Relaxed structures from a DFT study of MoHOF3 adsorbed on Mo(110)

They can include metastable forms and reference structures, such as a clean host or a free molecule. Learned potentials proposed many of the starting structures, and made any amorphous part.

A slab (F3HMo65O), relaxed in rev-vdW-DF2 with the first 32 atoms held:
70
Lattice="10.9074 0 0 -3.6358 10.2836 0 0 0 22.5" pbc="T T F"
Mo 0 0 6
Mo 2.727 0 6
Mo 5.454 0 6
Mo 8.181 0 6
Mo -0.909 2.571 6
Mo 1.818 2.571 6
Mo 4.545 2.571 6
Mo 7.272 2.571 6
Mo -1.818 5.142 6
Mo 0.909 5.142 6
Mo 3.636 5.142 6
Mo 6.363 5.142 6
Mo -2.727 7.713 6
Mo 0 7.713 6
Mo 2.727 7.713 6
Mo 5.454 7.713 6
Mo 0.909 1.285 8.226
Mo 3.636 1.285 8.226
Mo 6.363 1.285 8.226
Mo 9.089 1.285 8.226
Mo 0 3.856 8.226
Mo 2.727 3.856 8.226
Mo 5.454 3.856 8.226
Mo 8.181 3.856 8.226
Mo -0.909 6.427 8.226
Mo 1.818 6.427 8.226
Mo 4.545 6.427 8.226
Mo 7.272 6.427 8.226
Mo -1.818 8.998 8.226
Mo 0.909 8.998 8.226
Mo 3.636 8.998 8.226
Mo 6.363 8.998 8.226
Mo 4.529 2.524 10.441
Mo 0.913 5.148 10.449
Mo -2.707 7.741 10.445
Mo 1.832 10.258 10.431
Mo 2.724 0.001 10.488
Mo 8.167 0.001 10.476
Mo 10.893 0.004 10.455
Mo 1.808 2.573 10.483
Mo 7.252 2.561 10.479
Mo 9.989 2.575 10.465
Mo -1.812 5.146 10.457
Mo 3.621 5.153 10.453
Mo 6.361 5.154 10.469
Mo 0.01 7.712 10.46
Mo 2.744 7.702 10.474
Mo 5.463 7.717 10.48
Mo 5.35 3.868 12.538
Mo 3.739 1.193 12.603
Mo 9.223 1.259 12.599
Mo -0.099 3.901 12.621
Mo 2.642 3.887 12.617
Mo -0.887 6.421 12.601
Mo 1.836 6.386 12.604
Mo 7.256 6.462 12.627
Mo -1.819 8.967 12.572
Mo 0.93 9.025 12.601
Mo 6.384 9 12.621
Mo 3.628 9.077 12.597
Mo 0.87 1.319 12.653
Mo 6.375 1.332 12.71
Mo 8.239 3.827 12.74
Mo 4.528 6.476 12.754
O 6.714 3.021 13.95
F 2.461 2.086 14.08
H 8.01 5.342 14.091
Mo 6.189 5.003 14.538
F 4.783 6.412 14.936
F 6.319 4.625 16.406

A slab (F3HMo65O), relaxed in rev-vdW-DF2 with the first 32 atoms held:
70
Lattice="10.9074 0 0 -3.6358 10.2836 0 0 0 22.5" pbc="T T F"
Mo 0 0 6
Mo 2.727 0 6
Mo 5.454 0 6
Mo 8.181 0 6
Mo -0.909 2.571 6
Mo 1.818 2.571 6
Mo 4.545 2.571 6
Mo 7.272 2.571 6
Mo -1.818 5.142 6
Mo 0.909 5.142 6
Mo 3.636 5.142 6
Mo 6.363 5.142 6
Mo -2.727 7.713 6
Mo 0 7.713 6
Mo 2.727 7.713 6
Mo 5.454 7.713 6
Mo 0.909 1.285 8.226
Mo 3.636 1.285 8.226
Mo 6.363 1.285 8.226
Mo 9.089 1.285 8.226
Mo 0 3.856 8.226
Mo 2.727 3.856 8.226
Mo 5.454 3.856 8.226
Mo 8.181 3.856 8.226
Mo -0.909 6.427 8.226
Mo 1.818 6.427 8.226
Mo 4.545 6.427 8.226
Mo 7.272 6.427 8.226
Mo -1.818 8.998 8.226
Mo 0.909 8.998 8.226
Mo 3.636 8.998 8.226
Mo 6.363 8.998 8.226
Mo 8.178 0.005 10.45
Mo 4.522 2.551 10.44
Mo 7.293 2.567 10.437
Mo -2.706 7.743 10.424
Mo 2.732 0.005 10.462
Mo 10.899 0.006 10.475
Mo 1.801 2.578 10.46
Mo 9.982 2.589 10.472
Mo 0.906 5.136 10.474
Mo 3.631 5.126 10.478
Mo 6.364 5.133 10.472
Mo 9.075 5.152 10.487
Mo 0.003 7.71 10.456
Mo 2.74 7.705 10.471
Mo 5.455 7.708 10.477
Mo 1.821 10.278 10.453
Mo 5.53 3.702 12.544
Mo 0.918 1.332 12.601
Mo 3.606 1.26 12.561
Mo 6.359 1.262 12.599
Mo 9.066 1.317 12.588
Mo 0.041 3.876 12.608
Mo -0.9 6.419 12.62
Mo 1.754 6.482 12.587
Mo -1.803 8.976 12.596
Mo 0.89 8.999 12.619
Mo 3.633 9.014 12.598
Mo 6.343 9.045 12.59
Mo 2.771 3.934 12.698
Mo 7.281 6.434 12.67
Mo 8.192 3.818 12.794
Mo 4.481 6.519 12.759
H 7.65 8.129 13.688
O 4.372 4.673 13.922
Mo 6.226 5.364 14.638
F 7.76 3.923 14.836
F 4.845 6.86 14.908
F 7.178 6.064 16.101

A slab (F3HMo65O), relaxed in rev-vdW-DF2 with the first 32 atoms held:
70
Lattice="10.9074 0 0 -3.6358 10.2836 0 0 0 22.5" pbc="T T F"
Mo 0 0 6
Mo 2.727 0 6
Mo 5.454 0 6
Mo 8.181 0 6
Mo -0.909 2.571 6
Mo 1.818 2.571 6
Mo 4.545 2.571 6
Mo 7.272 2.571 6
Mo -1.818 5.142 6
Mo 0.909 5.142 6
Mo 3.636 5.142 6
Mo 6.363 5.142 6
Mo -2.727 7.713 6
Mo 0 7.713 6
Mo 2.727 7.713 6
Mo 5.454 7.713 6
Mo 0.909 1.285 8.226
Mo 3.636 1.285 8.226
Mo 6.363 1.285 8.226
Mo 9.089 1.285 8.226
Mo 0 3.856 8.226
Mo 2.727 3.856 8.226
Mo 5.454 3.856 8.226
Mo 8.181 3.856 8.226
Mo -0.909 6.427 8.226
Mo 1.818 6.427 8.226
Mo 4.545 6.427 8.226
Mo 7.272 6.427 8.226
Mo -1.818 8.998 8.226
Mo 0.909 8.998 8.226
Mo 3.636 8.998 8.226
Mo 6.363 8.998 8.226
Mo 5.452 0.005 10.447
Mo 0.909 5.153 10.449
Mo 5.443 7.677 10.437
Mo 2.714 0.007 10.485
Mo 8.177 0.002 10.453
Mo -0.887 2.56 10.479
Mo 1.825 2.589 10.454
Mo 4.55 2.567 10.47
Mo 7.286 2.564 10.462
Mo 3.635 5.139 10.475
Mo 6.375 5.118 10.451
Mo 9.088 5.134 10.461
Mo -0.012 7.726 10.474
Mo 2.716 7.724 10.458
Mo 8.158 7.702 10.478
Mo -3.62 10.269 10.474
Mo 3.684 1.303 12.576
Mo 6.396 1.294 12.599
Mo -0.004 3.905 12.61
Mo 2.748 3.888 12.574
Mo 5.491 3.877 12.601
Mo 8.185 3.876 12.612
Mo -0.815 6.351 12.586
Mo 1.83 6.44 12.615
Mo 4.546 6.424 12.551
Mo 0.942 8.992 12.61
Mo 3.603 9.02 12.589
Mo 6.277 9.031 12.633
Mo 9.083 1.307 12.658
Mo 0.937 1.364 12.699
Mo 7.315 6.423 12.677
Mo -1.736 8.962 12.768
O 7.505 7.99 13.968
H 5.709 10.208 14.109
Mo -3.313 9.955 14.593
F 1.098 1.535 14.869
F -1.36 9.296 14.896
F 7.013 9.683 16.399

A slab (F3HMo65O), relaxed in rev-vdW-DF2 with the first 32 atoms held:
70
Lattice="10.9074 0 0 -3.6358 10.2836 0 0 0 22.5" pbc="T T F"
Mo 0 0 6
Mo 2.727 0 6
Mo 5.454 0 6
Mo 8.181 0 6
Mo -0.909 2.571 6
Mo 1.818 2.571 6
Mo 4.545 2.571 6
Mo 7.272 2.571 6
Mo -1.818 5.142 6
Mo 0.909 5.142 6
Mo 3.636 5.142 6
Mo 6.363 5.142 6
Mo -2.727 7.713 6
Mo 0 7.713 6
Mo 2.727 7.713 6
Mo 5.454 7.713 6
Mo 0.909 1.285 8.226
Mo 3.636 1.285 8.226
Mo 6.363 1.285 8.226
Mo 9.089 1.285 8.226
Mo 0 3.856 8.226
Mo 2.727 3.856 8.226
Mo 5.454 3.856 8.226
Mo 8.181 3.856 8.226
Mo -0.909 6.427 8.226
Mo 1.818 6.427 8.226
Mo 4.545 6.427 8.226
Mo 7.272 6.427 8.226
Mo -1.818 8.998 8.226
Mo 0.909 8.998 8.226
Mo 3.636 8.998 8.226
Mo 6.363 8.998 8.226
Mo 8.197 0.048 10.423
Mo 7.256 2.597 10.449
Mo 5.474 0.01 10.466
Mo -0.908 2.581 10.472
Mo 1.823 2.561 10.46
Mo 4.551 2.577 10.463
Mo 0.894 5.123 10.452
Mo 9.08 5.142 10.464
Mo 3.625 5.155 10.481
Mo 6.335 5.162 10.48
Mo -2.725 7.709 10.457
Mo 0.005 7.707 10.479
Mo 2.72 7.704 10.472
Mo 5.457 7.712 10.453
Mo -3.624 10.274 10.466
Mo -0.89 10.266 10.478
Mo 0.895 1.28 12.612
Mo 3.557 1.317 12.589
Mo 9.085 1.293 12.555
Mo -0.036 3.833 12.577
Mo 2.719 3.819 12.595
Mo 5.448 3.814 12.602
Mo 8.149 3.843 12.599
Mo 1.78 6.316 12.635
Mo -0.948 6.437 12.591
Mo 7.254 6.441 12.591
Mo -1.762 8.99 12.628
Mo 3.72 8.971 12.559
Mo 6.38 9 12.59
Mo 6.312 1.286 12.671
Mo 4.525 6.428 12.791
Mo 0.878 8.997 12.794
O 2.491 9.943 13.934
H 1.001 8.306 14.588
Mo 2.825 7.984 14.684
F 1.772 6.249 14.759
F 4.309 6.504 14.909
F 3.874 8.914 15.949

A slab (F3HMo65O), relaxed in rev-vdW-DF2 with the first 32 atoms held:
70
Lattice="10.9074 0 0 -3.6358 10.2836 0 0 0 22.5" pbc="T T F"
Mo 0 0 6
Mo 2.727 0 6
Mo 5.454 0 6
Mo 8.181 0 6
Mo -0.909 2.571 6
Mo 1.818 2.571 6
Mo 4.545 2.571 6
Mo 7.272 2.571 6
Mo -1.818 5.142 6
Mo 0.909 5.142 6
Mo 3.636 5.142 6
Mo 6.363 5.142 6
Mo -2.727 7.713 6
Mo 0 7.713 6
Mo 2.727 7.713 6
Mo 5.454 7.713 6
Mo 0.909 1.285 8.226
Mo 3.636 1.285 8.226
Mo 6.363 1.285 8.226
Mo 9.089 1.285 8.226
Mo 0 3.856 8.226
Mo 2.727 3.856 8.226
Mo 5.454 3.856 8.226
Mo 8.181 3.856 8.226
Mo -0.909 6.427 8.226
Mo 1.818 6.427 8.226
Mo 4.545 6.427 8.226
Mo 7.272 6.427 8.226
Mo -1.818 8.998 8.226
Mo 0.909 8.998 8.226
Mo 3.636 8.998 8.226
Mo 6.363 8.998 8.226
Mo 4.543 2.555 10.445
Mo -2.724 7.724 10.445
Mo 1.821 10.266 10.441
Mo 0.004 0.001 10.452
Mo 2.73 -0.001 10.468
Mo 8.172 0.004 10.455
Mo -0.906 2.576 10.462
Mo 1.817 2.573 10.456
Mo 7.258 2.569 10.481
Mo 0.911 5.146 10.458
Mo 3.628 5.146 10.457
Mo 6.373 5.135 10.514
Mo 9.08 5.154 10.476
Mo -0.001 7.708 10.472
Mo 2.73 7.71 10.451
Mo 5.464 7.706 10.484
Mo 9.199 1.213 12.577
Mo 0.937 1.298 12.613
Mo 3.633 1.264 12.562
Mo 0.038 3.855 12.596
Mo 2.723 3.869 12.605
Mo -0.918 6.438 12.597
Mo 1.872 6.437 12.608
Mo 4.478 6.525 12.643
Mo -1.83 8.988 12.583
Mo 0.94 9.013 12.595
Mo 6.387 9.025 12.575
Mo 3.608 9.08 12.609
Mo 6.404 1.295 12.663
Mo 8.303 3.804 12.745
Mo 5.343 3.898 12.66
Mo 7.289 6.365 12.742
O 6.708 2.917 13.908
F 5.832 6.713 14.429
H 5.06 4.507 14.461
Mo 6.915 4.802 14.72
F 8.728 3.854 14.94
F 7.486 5.857 16.169
